Relaxed structures from a DFT study of a neutral As atom on Ge's site in clean Ge(001)-2×1

They can include metastable forms and reference structures, such as a clean host or a free molecule. Learned potentials proposed many of the starting structures, and made any amorphous part.

A slab (AsGe111H16), relaxed in r2SCAN+rVV10 with the first 32 atoms held:
128
Lattice="11.3144 0 0 0 11.3144 0 0 0 32.5" pbc="T T F"
H 3.415 0.586 6
H 9.072 0.586 6
H 5.071 2.242 6
H 10.728 2.242 6
H 0.586 3.415 6
H 6.244 3.415 6
H 2.242 5.071 6
H 7.899 5.071 6
H 3.415 6.244 6
H 9.072 6.244 6
H 5.071 7.899 6
H 10.728 7.899 6
H 0.586 9.072 6
H 6.244 9.072 6
H 2.242 10.728 6
H 7.899 10.728 6
Ge 4.243 1.414 7
Ge 9.9 1.414 7
Ge 1.414 4.243 7
Ge 7.072 4.243 7
Ge 4.243 7.072 7
Ge 9.9 7.072 7
Ge 1.414 9.9 7
Ge 7.072 9.9 7
Ge 0 0 8.414
Ge 5.657 0 8.414
Ge 2.829 2.829 8.414
Ge 8.486 2.829 8.414
Ge 0 5.657 8.414
Ge 5.657 5.657 8.414
Ge 2.829 8.486 8.414
Ge 8.486 8.486 8.414
Ge 1.414 1.414 9.818
Ge 7.072 1.414 9.824
Ge 4.242 4.243 9.824
Ge 9.9 4.243 9.818
Ge 1.414 7.072 9.824
Ge 7.071 7.071 9.818
Ge 4.243 9.9 9.818
Ge 9.9 9.9 9.824
Ge 2.828 0 11.226
Ge 8.486 0 11.237
Ge 0 2.828 11.225
Ge 5.657 2.828 11.237
Ge 2.828 5.657 11.237
Ge 8.486 5.657 11.226
Ge 0 8.486 11.237
Ge 5.657 8.486 11.226
Ge 4.238 1.41 12.644
Ge 9.904 1.419 12.644
Ge 1.41 4.237 12.644
Ge 7.075 4.247 12.643
Ge 4.247 7.077 12.643
Ge 9.897 7.067 12.643
Ge 1.419 9.905 12.644
Ge 7.067 9.895 12.644
Ge 0.01 0.01 14.056
Ge 2.824 2.824 14.057
Ge 8.489 2.833 14.056
Ge 11.307 5.649 14.056
Ge 5.665 5.666 14.055
Ge 2.833 8.49 14.057
Ge 8.483 8.482 14.056
Ge 5.647 11.305 14.056
Ge 7.067 1.411 15.449
Ge 4.244 4.246 15.45
Ge 1.414 7.068 15.45
Ge 9.905 9.903 15.448
Ge 1.418 1.416 15.492
Ge 9.898 4.24 15.487
Ge 7.074 7.074 15.487
Ge 4.239 9.899 15.491
Ge 2.829 0 16.917
Ge 8.486 0 16.851
Ge 0 2.83 16.91
Ge 5.651 2.825 16.853
Ge 2.829 5.657 16.858
Ge 8.486 5.657 16.908
Ge 0.006 8.489 16.852
Ge 5.657 8.484 16.91
Ge 4.262 1.437 18.304
Ge 9.884 1.388 18.293
Ge 7.049 4.22 18.289
Ge 1.434 4.262 18.3
Ge 4.224 7.052 18.3
Ge 9.923 7.095 18.289
Ge 1.396 9.876 18.304
Ge 7.088 9.926 18.293
Ge 5.701 0.044 19.716
Ge 2.84 2.847 19.719
Ge 8.45 2.792 19.697
Ge 5.606 5.595 19.711
Ge 0.051 5.719 19.712
Ge 2.816 8.467 19.719
Ge 8.521 8.521 19.697
Ge 11.269 11.269 19.716
Ge 1.391 1.397 21.044
Ge 9.939 4.217 20.997
Ge 7.029 7.1 20.998
Ge 4.263 9.918 21.046
Ge 7.088 1.424 21.224
Ge 4.216 4.227 21.229
Ge 1.441 7.088 21.23
Ge 9.883 9.89 21.225
As 8.484 5.659 22.346
Ge 2.826 0.001 22.434
Ge 11.312 2.827 22.456
Ge 5.656 8.489 22.458
Ge 8.486 0 22.684
Ge 5.659 2.829 22.661
Ge 2.829 5.658 22.689
Ge -0.001 8.486 22.662
Ge 4.275 1.273 24.021
Ge 10.051 1.362 24.037
Ge 1.279 4.267 24.024
Ge 7.075 4.392 23.989
Ge 9.899 6.923 23.991
Ge 4.379 7.044 24.029
Ge 1.383 10.041 24.023
Ge 6.921 9.951 24.036
Ge 9.232 3.519 24.733
Ge 7.742 7.796 24.735
Ge 2.139 2.131 24.766
Ge 3.521 9.182 24.765
Ge 0.471 0.45 25.626
Ge 10.853 5.217 25.592
Ge 6.123 6.096 25.595
Ge 5.188 10.864 25.622

A slab (AsGe111H16), relaxed in r2SCAN+rVV10 with the first 32 atoms held:
128
Lattice="11.3144 0 0 0 11.3144 0 0 0 32.5" pbc="T T F"
H 3.415 0.586 6
H 9.072 0.586 6
H 5.071 2.242 6
H 10.728 2.242 6
H 0.586 3.415 6
H 6.244 3.415 6
H 2.242 5.071 6
H 7.899 5.071 6
H 3.415 6.244 6
H 9.072 6.244 6
H 5.071 7.899 6
H 10.728 7.899 6
H 0.586 9.072 6
H 6.244 9.072 6
H 2.242 10.728 6
H 7.899 10.728 6
Ge 4.243 1.414 7
Ge 9.9 1.414 7
Ge 1.414 4.243 7
Ge 7.072 4.243 7
Ge 4.243 7.072 7
Ge 9.9 7.072 7
Ge 1.414 9.9 7
Ge 7.072 9.9 7
Ge 0 0 8.414
Ge 5.657 0 8.414
Ge 2.829 2.829 8.414
Ge 8.486 2.829 8.414
Ge 0 5.657 8.414
Ge 5.657 5.657 8.414
Ge 2.829 8.486 8.414
Ge 8.486 8.486 8.414
Ge 1.415 1.414 9.817
Ge 7.072 1.414 9.825
Ge 4.243 4.243 9.826
Ge 9.9 4.243 9.817
Ge 1.414 7.071 9.825
Ge 7.071 7.071 9.817
Ge 4.243 9.9 9.817
Ge 9.9 9.9 9.825
Ge 2.829 0 11.225
Ge 8.486 0 11.239
Ge 0.001 2.828 11.225
Ge 5.659 2.827 11.24
Ge 2.828 5.658 11.24
Ge 8.486 5.657 11.224
Ge 0.001 8.486 11.239
Ge 5.658 8.486 11.225
Ge 4.239 1.407 12.645
Ge 9.907 1.42 12.644
Ge 1.408 4.237 12.645
Ge 7.079 4.248 12.644
Ge 4.248 7.079 12.644
Ge 9.894 7.066 12.644
Ge 1.42 9.906 12.644
Ge 7.067 9.894 12.644
Ge 0.006 0.005 14.058
Ge 2.819 2.818 14.055
Ge 8.5 2.838 14.058
Ge 5.664 5.663 14.054
Ge 11.307 5.652 14.058
Ge 2.839 8.499 14.058
Ge 8.477 8.477 14.057
Ge 5.653 11.306 14.058
Ge 7.079 1.412 15.444
Ge 4.241 4.24 15.443
Ge 1.413 7.078 15.444
Ge 9.899 9.898 15.449
Ge 1.413 1.412 15.492
Ge 9.903 4.246 15.5
Ge 7.069 7.067 15.491
Ge 4.247 9.902 15.5
Ge 5.66 2.828 16.841
Ge 2.829 5.659 16.841
Ge 2.825 0.002 16.921
Ge 0.004 2.824 16.921
Ge 8.484 5.662 16.921
Ge 0 8.487 16.853
Ge 5.663 8.482 16.921
Ge 8.487 11.313 16.853
Ge 4.289 1.432 18.295
Ge 9.877 1.388 18.301
Ge 7.056 4.197 18.297
Ge 1.433 4.288 18.295
Ge 4.198 7.055 18.297
Ge 9.921 7.099 18.302
Ge 1.39 9.876 18.301
Ge 7.101 9.92 18.302
Ge 5.683 0.012 19.716
Ge 2.848 2.847 19.69
Ge 8.451 2.781 19.725
Ge 0.013 5.681 19.716
Ge 5.661 5.66 19.687
Ge 2.782 8.45 19.725
Ge 8.529 8.528 19.723
Ge 11.293 11.292 19.711
Ge 9.89 4.232 21.043
Ge 4.232 9.89 21.042
Ge 1.419 1.42 21.055
Ge 7.087 7.088 21.065
Ge 7.061 1.39 21.219
As 4.259 4.258 21.223
Ge 1.391 7.06 21.219
Ge 9.919 9.918 21.235
Ge 11.307 2.827 22.423
Ge 8.498 5.659 22.43
Ge 5.658 8.499 22.43
Ge 2.826 11.309 22.422
Ge 8.489 0.001 22.697
Ge 5.679 2.8 22.719
Ge 2.801 5.679 22.719
Ge 0.002 8.488 22.697
Ge 4.065 1.435 24.016
Ge 9.88 1.564 24.018
Ge 1.437 4.064 24.017
Ge 7.229 4.237 24.019
Ge 9.753 7.101 24.022
Ge 4.239 7.228 24.019
Ge 7.102 9.751 24.022
Ge 1.565 9.879 24.016
Ge 0.7 0.699 24.764
Ge 10.622 4.964 24.751
Ge 6.363 6.362 24.776
Ge 4.967 10.62 24.751
Ge 2.374 2.372 25.637
Ge 8.949 3.281 25.614
Ge 8.038 8.037 25.625
Ge 3.281 8.948 25.613

A slab (AsGe111H16), relaxed in r2SCAN+rVV10 with the first 32 atoms held:
128
Lattice="11.3144 0 0 0 11.3144 0 0 0 32.5" pbc="T T F"
H 3.415 0.586 6
H 9.072 0.586 6
H 5.071 2.242 6
H 10.728 2.242 6
H 0.586 3.415 6
H 6.244 3.415 6
H 2.242 5.071 6
H 7.899 5.071 6
H 3.415 6.244 6
H 9.072 6.244 6
H 5.071 7.899 6
H 10.728 7.899 6
H 0.586 9.072 6
H 6.244 9.072 6
H 2.242 10.728 6
H 7.899 10.728 6
Ge 4.243 1.414 7
Ge 9.9 1.414 7
Ge 1.414 4.243 7
Ge 7.072 4.243 7
Ge 4.243 7.072 7
Ge 9.9 7.072 7
Ge 1.414 9.9 7
Ge 7.072 9.9 7
Ge 0 0 8.414
Ge 5.657 0 8.414
Ge 2.829 2.829 8.414
Ge 8.486 2.829 8.414
Ge 0 5.657 8.414
Ge 5.657 5.657 8.414
Ge 2.829 8.486 8.414
Ge 8.486 8.486 8.414
Ge 1.415 1.414 9.817
Ge 7.072 1.414 9.824
Ge 4.243 4.243 9.826
Ge 9.9 4.243 9.817
Ge 1.414 7.072 9.825
Ge 7.071 7.071 9.817
Ge 4.243 9.9 9.817
Ge 9.9 9.9 9.825
Ge 2.829 0 11.224
Ge 8.486 0 11.239
Ge 0 2.829 11.224
Ge 5.659 2.827 11.239
Ge 2.828 5.658 11.239
Ge 8.486 5.657 11.224
Ge 0 8.485 11.239
Ge 5.657 8.486 11.224
Ge 4.238 1.407 12.644
Ge 9.907 1.42 12.644
Ge 1.407 4.238 12.645
Ge 7.079 4.247 12.644
Ge 4.248 7.079 12.644
Ge 9.894 7.066 12.644
Ge 1.42 9.906 12.644
Ge 7.067 9.894 12.644
Ge 0.01 0.01 14.057
Ge 2.823 2.823 14.054
Ge 8.494 2.833 14.058
Ge 11.301 5.647 14.058
Ge 5.668 5.668 14.054
Ge 2.834 8.494 14.058
Ge 8.482 8.481 14.057
Ge 5.648 11.301 14.058
Ge 7.073 1.407 15.444
Ge 4.246 4.245 15.441
Ge 1.407 7.073 15.444
Ge 9.904 9.903 15.448
Ge 1.419 1.418 15.491
Ge 9.898 4.239 15.5
Ge 7.074 7.073 15.491
Ge 4.24 9.897 15.5
Ge 5.658 2.826 16.84
Ge 2.827 5.657 16.841
Ge 2.824 0.003 16.921
Ge 0.004 2.822 16.921
Ge 8.483 5.661 16.92
Ge -0.001 8.488 16.853
Ge 5.663 8.482 16.92
Ge 8.488 11.313 16.853
Ge 4.288 1.431 18.297
Ge 9.881 1.385 18.302
Ge 7.054 4.197 18.294
Ge 1.432 4.287 18.297
Ge 4.198 7.053 18.294
Ge 9.923 7.097 18.3
Ge 1.386 9.88 18.302
Ge 7.098 9.922 18.3
Ge 5.705 0.035 19.722
Ge 2.825 2.824 19.688
Ge 8.474 2.804 19.715
Ge 5.638 5.637 19.69
Ge 0.036 5.704 19.723
Ge 2.805 8.473 19.715
Ge 8.506 8.505 19.712
Ge 11.271 11.27 19.724
Ge 9.91 4.256 21.04
Ge 4.253 9.912 21.039
Ge 1.396 1.398 21.067
Ge 7.063 7.067 21.059
Ge 7.096 1.425 21.216
As 4.227 4.227 21.223
Ge 1.425 7.096 21.217
Ge 9.881 9.88 21.235
Ge 11.299 2.83 22.428
Ge 8.491 5.658 22.423
Ge 5.655 8.496 22.424
Ge 2.826 11.3 22.429
Ge 5.686 2.804 22.717
Ge 2.805 5.686 22.717
Ge 11.312 8.483 22.697
Ge 8.483 11.312 22.696
Ge 4.248 1.255 24.019
Ge 10.047 1.384 24.021
Ge 1.258 4.246 24.018
Ge 7.051 4.417 24.016
Ge 9.922 6.92 24.019
Ge 4.419 7.049 24.017
Ge 6.921 9.921 24.019
Ge 1.386 10.046 24.021
Ge 2.124 2.122 24.772
Ge 9.179 3.517 24.753
Ge 7.788 7.786 24.759
Ge 3.52 9.176 24.753
Ge 0.45 0.449 25.623
Ge 10.851 5.202 25.616
Ge 6.115 6.113 25.633
Ge 5.203 10.849 25.617

A slab (AsGe111H16), relaxed in r2SCAN+rVV10 with the first 32 atoms held:
128
Lattice="11.3144 0 0 0 11.3144 0 0 0 32.5" pbc="T T F"
H 3.415 0.586 6
H 9.072 0.586 6
H 5.071 2.242 6
H 10.728 2.242 6
H 0.586 3.415 6
H 6.244 3.415 6
H 2.242 5.071 6
H 7.899 5.071 6
H 3.415 6.244 6
H 9.072 6.244 6
H 5.071 7.899 6
H 10.728 7.899 6
H 0.586 9.072 6
H 6.244 9.072 6
H 2.242 10.728 6
H 7.899 10.728 6
Ge 4.243 1.414 7
Ge 9.9 1.414 7
Ge 1.414 4.243 7
Ge 7.072 4.243 7
Ge 4.243 7.072 7
Ge 9.9 7.072 7
Ge 1.414 9.9 7
Ge 7.072 9.9 7
Ge 0 0 8.414
Ge 5.657 0 8.414
Ge 2.829 2.829 8.414
Ge 8.486 2.829 8.414
Ge 0 5.657 8.414
Ge 5.657 5.657 8.414
Ge 2.829 8.486 8.414
Ge 8.486 8.486 8.414
Ge 1.415 1.414 9.818
Ge 7.072 1.414 9.824
Ge 4.243 4.243 9.824
Ge 9.901 4.242 9.818
Ge 1.414 7.071 9.824
Ge 7.071 7.071 9.819
Ge 4.242 9.9 9.818
Ge 9.9 9.9 9.824
Ge 2.828 0 11.226
Ge 8.486 0 11.237
Ge 0.001 2.828 11.226
Ge 5.657 2.829 11.237
Ge 2.829 5.657 11.237
Ge 8.487 5.656 11.226
Ge 0 8.486 11.237
Ge 5.656 8.487 11.226
Ge 4.238 1.41 12.644
Ge 9.906 1.418 12.644
Ge 1.411 4.238 12.644
Ge 7.077 4.246 12.644
Ge 4.246 7.077 12.644
Ge 9.897 7.066 12.644
Ge 1.418 9.906 12.644
Ge 7.066 9.897 12.644
Ge 0.005 0.005 14.058
Ge 2.819 2.819 14.058
Ge 8.496 2.836 14.057
Ge 5.662 5.661 14.054
Ge 11.313 5.653 14.057
Ge 2.835 8.496 14.057
Ge 8.477 8.477 14.054
Ge 5.653 11.313 14.057
Ge 4.241 4.241 15.448
Ge 9.896 9.896 15.448
Ge 1.412 1.411 15.493
Ge 7.076 1.417 15.453
Ge 9.907 4.242 15.488
Ge 1.417 7.076 15.453
Ge 7.069 7.069 15.487
Ge 4.242 9.907 15.487
Ge 2.828 0 16.916
Ge 0 2.828 16.915
Ge 5.657 2.831 16.854
Ge 2.832 5.656 16.855
Ge 8.488 5.656 16.905
Ge 5.656 8.488 16.905
Ge 11.311 8.489 16.857
Ge 8.489 11.311 16.857
Ge 4.266 1.439 18.296
Ge 9.878 1.39 18.3
Ge 7.07 4.213 18.295
Ge 1.439 4.266 18.296
Ge 4.214 7.069 18.295
Ge 9.927 7.076 18.298
Ge 1.391 9.878 18.3
Ge 7.076 9.927 18.298
Ge 5.675 0.029 19.718
Ge 8.441 2.773 19.724
Ge 2.881 2.881 19.706
Ge 5.616 5.616 19.686
Ge 0.03 5.675 19.718
Ge 2.773 8.441 19.724
Ge 8.554 8.553 19.698
Ge 11.295 11.296 19.711
Ge 1.435 1.438 21.029
Ge 9.897 4.218 21.027
As 7.08 7.083 21.03
Ge 4.215 9.899 21.028
Ge 7.054 1.394 21.238
Ge 4.258 4.257 21.243
Ge 1.395 7.053 21.237
Ge 9.925 9.925 21.25
Ge 2.824 0.011 22.428
Ge 0.008 2.826 22.429
Ge 8.516 5.637 22.443
Ge 5.634 8.52 22.447
Ge 8.488 0.004 22.693
Ge 5.648 2.82 22.687
Ge 2.82 5.647 22.687
Ge 0.005 8.487 22.692
Ge 4.083 1.444 24.024
Ge 9.887 1.56 24.016
Ge 1.447 4.082 24.025
Ge 7.188 4.234 24.005
Ge 9.752 7.112 24.021
Ge 4.235 7.185 24.006
Ge 7.116 9.751 24.025
Ge 1.561 9.886 24.015
Ge 10.621 4.961 24.729
Ge 4.965 10.619 24.73
Ge 0.702 0.701 24.778
Ge 6.366 6.363 24.787
Ge 2.378 2.375 25.64
Ge 8.94 3.31 25.562
Ge 8.044 8.04 25.639
Ge 3.311 8.941 25.56

A slab (AsGe111H16), relaxed in r2SCAN+rVV10 with the first 32 atoms held:
128
Lattice="11.3144 0 0 0 11.3144 0 0 0 32.5" pbc="T T F"
H 3.415 0.586 6
H 9.072 0.586 6
H 5.071 2.242 6
H 10.728 2.242 6
H 0.586 3.415 6
H 6.244 3.415 6
H 2.242 5.071 6
H 7.899 5.071 6
H 3.415 6.244 6
H 9.072 6.244 6
H 5.071 7.899 6
H 10.728 7.899 6
H 0.586 9.072 6
H 6.244 9.072 6
H 2.242 10.728 6
H 7.899 10.728 6
Ge 4.243 1.414 7
Ge 9.9 1.414 7
Ge 1.414 4.243 7
Ge 7.072 4.243 7
Ge 4.243 7.072 7
Ge 9.9 7.072 7
Ge 1.414 9.9 7
Ge 7.072 9.9 7
Ge 0 0 8.414
Ge 5.657 0 8.414
Ge 2.829 2.829 8.414
Ge 8.486 2.829 8.414
Ge 0 5.657 8.414
Ge 5.657 5.657 8.414
Ge 2.829 8.486 8.414
Ge 8.486 8.486 8.414
Ge 1.414 1.414 9.818
Ge 7.072 1.414 9.824
Ge 4.243 4.243 9.824
Ge 9.901 4.243 9.818
Ge 1.415 7.071 9.824
Ge 7.071 7.071 9.819
Ge 4.243 9.901 9.818
Ge 9.9 9.9 9.824
Ge 2.828 0 11.226
Ge 8.486 0 11.237
Ge 0 2.828 11.226
Ge 5.657 2.829 11.237
Ge 2.829 5.657 11.237
Ge 8.487 5.656 11.226
Ge 0 8.486 11.237
Ge 5.656 8.487 11.226
Ge 4.238 1.41 12.644
Ge 9.905 1.418 12.644
Ge 1.411 4.237 12.644
Ge 7.077 4.246 12.644
Ge 4.247 7.077 12.644
Ge 9.897 7.066 12.644
Ge 1.419 9.905 12.644
Ge 7.066 9.897 12.644
Ge 0.01 0.01 14.058
Ge 2.825 2.824 14.058
Ge 8.49 2.83 14.058
Ge 11.308 5.647 14.057
Ge 5.667 5.666 14.054
Ge 2.831 8.489 14.058
Ge 8.482 8.482 14.054
Ge 5.647 11.308 14.057
Ge 4.248 4.247 15.448
Ge 9.902 9.902 15.447
Ge 1.418 1.417 15.493
Ge 7.067 1.412 15.454
Ge 9.901 4.236 15.488
Ge 1.412 7.067 15.454
Ge 7.075 7.074 15.487
Ge 4.237 9.9 15.488
Ge 2.829 0 16.916
Ge 0.001 2.828 16.916
Ge 5.654 2.832 16.858
Ge 2.833 5.654 16.858
Ge 8.487 5.655 16.905
Ge 5.656 8.486 16.905
Ge 11.312 8.487 16.854
Ge 8.487 11.311 16.854
Ge 4.265 1.438 18.301
Ge 9.878 1.388 18.296
Ge 7.067 4.216 18.298
Ge 1.439 4.264 18.301
Ge 4.217 7.066 18.298
Ge 9.931 7.073 18.295
Ge 1.39 9.877 18.297
Ge 7.074 9.929 18.295
Ge 5.703 0.055 19.724
Ge 2.847 2.846 19.713
Ge 8.468 2.798 19.717
Ge 5.59 5.589 19.701
Ge 0.057 5.702 19.724
Ge 2.799 8.467 19.717
Ge 8.527 8.527 19.686
Ge 11.262 11.261 19.709
Ge 1.391 1.393 21.034
Ge 9.924 4.247 21.024
As 7.06 7.064 21.033
Ge 4.244 9.926 21.025
Ge 7.09 1.434 21.238
Ge 1.434 7.09 21.238
Ge 9.885 9.884 21.244
Ge 4.217 4.217 21.252
Ge 2.819 0.002 22.43
Ge -0.001 2.823 22.43
Ge 8.506 5.625 22.442
Ge 5.622 8.511 22.445
Ge 8.493 0.007 22.688
Ge 5.656 2.823 22.693
Ge 2.823 5.656 22.693
Ge 0.007 8.493 22.689
Ge 4.259 1.266 24.017
Ge 10.059 1.382 24.025
Ge 1.268 4.257 24.016
Ge 7.032 4.39 24.021
Ge 4.391 7.029 24.023
Ge 9.91 6.953 24.008
Ge 6.955 9.907 24.007
Ge 1.384 10.057 24.025
Ge 9.181 3.521 24.736
Ge 3.523 9.178 24.736
Ge 2.128 2.126 24.774
Ge 7.778 7.776 24.785
Ge 0.452 0.451 25.637
Ge 10.834 5.202 25.566
Ge 6.101 6.098 25.636
Ge 5.204 10.832 25.566

A slab (AsGe111H16), relaxed in r2SCAN+rVV10 with the first 32 atoms held:
128
Lattice="11.3144 0 0 0 11.3144 0 0 0 32.5" pbc="T T F"
H 3.415 0.586 6
H 9.072 0.586 6
H 5.071 2.242 6
H 10.728 2.242 6
H 0.586 3.415 6
H 6.244 3.415 6
H 2.242 5.071 6
H 7.899 5.071 6
H 3.415 6.244 6
H 9.072 6.244 6
H 5.071 7.899 6
H 10.728 7.899 6
H 0.586 9.072 6
H 6.244 9.072 6
H 2.242 10.728 6
H 7.899 10.728 6
Ge 4.243 1.414 7
Ge 9.9 1.414 7
Ge 1.414 4.243 7
Ge 7.072 4.243 7
Ge 4.243 7.072 7
Ge 9.9 7.072 7
Ge 1.414 9.9 7
Ge 7.072 9.9 7
Ge 0 0 8.414
Ge 5.657 0 8.414
Ge 2.829 2.829 8.414
Ge 8.486 2.829 8.414
Ge 0 5.657 8.414
Ge 5.657 5.657 8.414
Ge 2.829 8.486 8.414
Ge 8.486 8.486 8.414
Ge 1.415 1.414 9.817
Ge 7.072 1.413 9.825
Ge 4.241 4.243 9.825
Ge 9.902 4.242 9.818
Ge 1.414 7.071 9.825
Ge 7.071 7.073 9.818
Ge 4.243 9.901 9.818
Ge 9.9 9.899 9.824
Ge 2.828 0 11.226
Ge 0.004 2.828 11.227
Ge 5.657 2.828 11.236
Ge 2.826 5.657 11.24
Ge 8.487 5.658 11.222
Ge 0.001 8.486 11.238
Ge 5.657 8.489 11.227
Ge 8.486 11.311 11.24
Ge 4.239 1.41 12.643
Ge 9.91 1.415 12.642
Ge 7.077 4.248 12.638
Ge 4.245 7.08 12.642
Ge 9.895 7.065 12.643
Ge 1.42 9.905 12.645
Ge 1.41 4.237 12.652
Ge 7.066 9.895 12.651
Ge 8.497 2.838 14.046
Ge 5.661 5.662 14.047
Ge 0.007 0.003 14.059
Ge 5.648 -0.001 14.062
Ge 2.823 2.813 14.064
Ge 11.307 5.657 14.062
Ge 2.838 8.497 14.058
Ge 8.481 8.473 14.062
Ge 7.095 1.413 15.446
Ge 4.237 4.259 15.449
Ge 1.416 7.077 15.449
Ge 1.413 1.408 15.497
Ge 9.91 4.225 15.491
Ge 7.048 7.075 15.491
Ge 4.244 9.904 15.496
Ge 9.9 9.896 15.451
Ge 5.634 2.801 16.836
Ge 2.829 -0.001 16.921
Ge 0.009 2.826 16.924
Ge 2.818 5.658 16.858
Ge 8.511 5.682 16.894
Ge 5.655 8.495 16.924
Ge 11.312 8.482 16.854
Ge 8.487 11.305 16.859
Ge 4.26 1.431 18.33
Ge 9.881 1.385 18.292
As 7.05 4.217 18.303
Ge 1.439 4.266 18.31
Ge 4.211 7.054 18.291
Ge 9.929 7.101 18.33
Ge 1.39 9.872 18.308
Ge 7.095 9.923 18.311
Ge 5.675 0.009 19.728
Ge 2.868 2.875 19.731
Ge 0.029 5.678 19.728
Ge 5.616 5.665 19.75
Ge 2.781 8.437 19.734
Ge 8.536 8.544 19.731
Ge 11.294 11.293 19.726
Ge 8.466 2.758 19.76
Ge 1.426 1.425 21.044
Ge 9.889 4.251 21.057
Ge 7.106 7.09 21.05
Ge 4.221 9.885 21.052
Ge 4.26 4.241 21.247
Ge 1.397 7.054 21.246
Ge 9.925 9.922 21.245
Ge 7.028 1.388 21.252
Ge 2.822 0.002 22.432
Ge 11.305 2.815 22.422
Ge 8.482 5.659 22.447
Ge 5.647 8.475 22.423
Ge 8.489 0 22.693
Ge 5.654 2.827 22.715
Ge 2.831 5.658 22.693
Ge 0.001 8.486 22.7
Ge 4.085 1.431 24.027
Ge 9.876 1.562 24.022
Ge 1.434 4.084 24.005
Ge 7.221 4.221 24.032
Ge 9.752 7.098 24.028
Ge 4.222 7.215 24.021
Ge 7.092 9.742 24.007
Ge 1.564 9.878 24.022
Ge 10.618 4.957 24.749
Ge 0.698 0.698 24.763
Ge 6.357 6.358 24.771
Ge 4.956 10.607 24.75
Ge 2.366 2.376 25.617
Ge 8.949 3.285 25.62
Ge 8.031 8.038 25.621
Ge 3.286 8.938 25.613

A slab (AsGe111H16), relaxed in r2SCAN+rVV10 with the first 32 atoms held:
128
Lattice="11.3144 0 0 0 11.3144 0 0 0 32.5" pbc="T T F"
H 3.415 0.586 6
H 9.072 0.586 6
H 5.071 2.242 6
H 10.728 2.242 6
H 0.586 3.415 6
H 6.244 3.415 6
H 2.242 5.071 6
H 7.899 5.071 6
H 3.415 6.244 6
H 9.072 6.244 6
H 5.071 7.899 6
H 10.728 7.899 6
H 0.586 9.072 6
H 6.244 9.072 6
H 2.242 10.728 6
H 7.899 10.728 6
Ge 4.243 1.414 7
Ge 9.9 1.414 7
Ge 1.414 4.243 7
Ge 7.072 4.243 7
Ge 4.243 7.072 7
Ge 9.9 7.072 7
Ge 1.414 9.9 7
Ge 7.072 9.9 7
Ge 0 0 8.414
Ge 5.657 0 8.414
Ge 2.829 2.829 8.414
Ge 8.486 2.829 8.414
Ge 0 5.657 8.414
Ge 5.657 5.657 8.414
Ge 2.829 8.486 8.414
Ge 8.486 8.486 8.414
Ge 1.415 1.414 9.818
Ge 7.073 1.413 9.825
Ge 4.242 4.243 9.825
Ge 9.902 4.242 9.818
Ge 1.414 7.071 9.825
Ge 7.071 7.073 9.818
Ge 4.243 9.901 9.818
Ge 9.9 9.899 9.825
Ge 2.828 -0.001 11.226
Ge 0.003 2.828 11.227
Ge 5.657 2.828 11.236
Ge 2.826 5.657 11.24
Ge 8.487 5.658 11.222
Ge 0.001 8.486 11.239
Ge 5.657 8.489 11.227
Ge 8.486 11.311 11.24
Ge 4.239 1.409 12.644
Ge 9.91 1.415 12.642
Ge 7.077 4.248 12.638
Ge 4.245 7.08 12.642
Ge 9.895 7.065 12.643
Ge 1.42 9.905 12.645
Ge 1.41 4.237 12.652
Ge 7.067 9.895 12.652
Ge 8.492 2.832 14.047
Ge 5.667 5.668 14.047
Ge 0.013 0.009 14.059
Ge 2.829 2.819 14.063
Ge 11.302 5.651 14.063
Ge 2.833 8.491 14.059
Ge 8.487 8.478 14.061
Ge 5.643 11.308 14.064
Ge 7.088 1.407 15.448
Ge 4.242 4.266 15.448
Ge 1.42 1.414 15.497
Ge 9.904 4.217 15.492
Ge 1.411 7.071 15.451
Ge 7.055 7.08 15.492
Ge 4.238 9.897 15.497
Ge 9.907 9.901 15.451
Ge 5.632 2.803 16.837
Ge 0.01 2.825 16.925
Ge 2.82 5.658 16.86
Ge 8.512 5.681 16.895
Ge 5.656 8.494 16.925
Ge 11.312 8.483 16.855
Ge 2.83 11.313 16.921
Ge 8.487 11.304 16.858
Ge 4.262 1.429 18.33
Ge 9.883 1.381 18.291
As 7.048 4.22 18.304
Ge 1.438 4.266 18.312
Ge 4.215 7.052 18.293
Ge 9.932 7.099 18.33
Ge 1.388 9.874 18.309
Ge 7.095 9.924 18.311
Ge 5.704 0.037 19.734
Ge 2.84 2.845 19.727
Ge 0.059 5.705 19.734
Ge 2.808 8.465 19.728
Ge 8.508 8.515 19.726
Ge 11.266 11.265 19.735
Ge 8.494 2.785 19.751
Ge 5.588 5.636 19.76
Ge 1.399 1.394 21.049
Ge 4.252 9.911 21.049
Ge 9.916 4.277 21.052
Ge 7.079 7.062 21.055
Ge 7.069 1.431 21.25
Ge 1.435 7.096 21.247
Ge 9.883 9.881 21.246
Ge 4.217 4.199 21.253
Ge 11.304 2.818 22.421
Ge 8.485 5.655 22.446
Ge 5.645 8.476 22.424
Ge 2.826 11.311 22.434
Ge 8.488 0.002 22.694
Ge 5.656 2.827 22.717
Ge 2.829 5.66 22.694
Ge 0 8.486 22.702
Ge 4.261 1.256 24.028
Ge 10.047 1.392 24.021
Ge 1.258 4.26 24.004
Ge 7.05 4.394 24.033
Ge 9.926 6.922 24.028
Ge 4.394 7.043 24.023
Ge 6.914 9.919 24.006
Ge 1.39 10.05 24.024
Ge 2.122 2.124 24.755
Ge 9.189 3.529 24.768
Ge 7.787 7.789 24.757
Ge 3.527 9.182 24.759
Ge 0.451 0.455 25.618
Ge 10.868 5.201 25.618
Ge 6.113 6.118 25.625
Ge 5.204 10.849 25.615
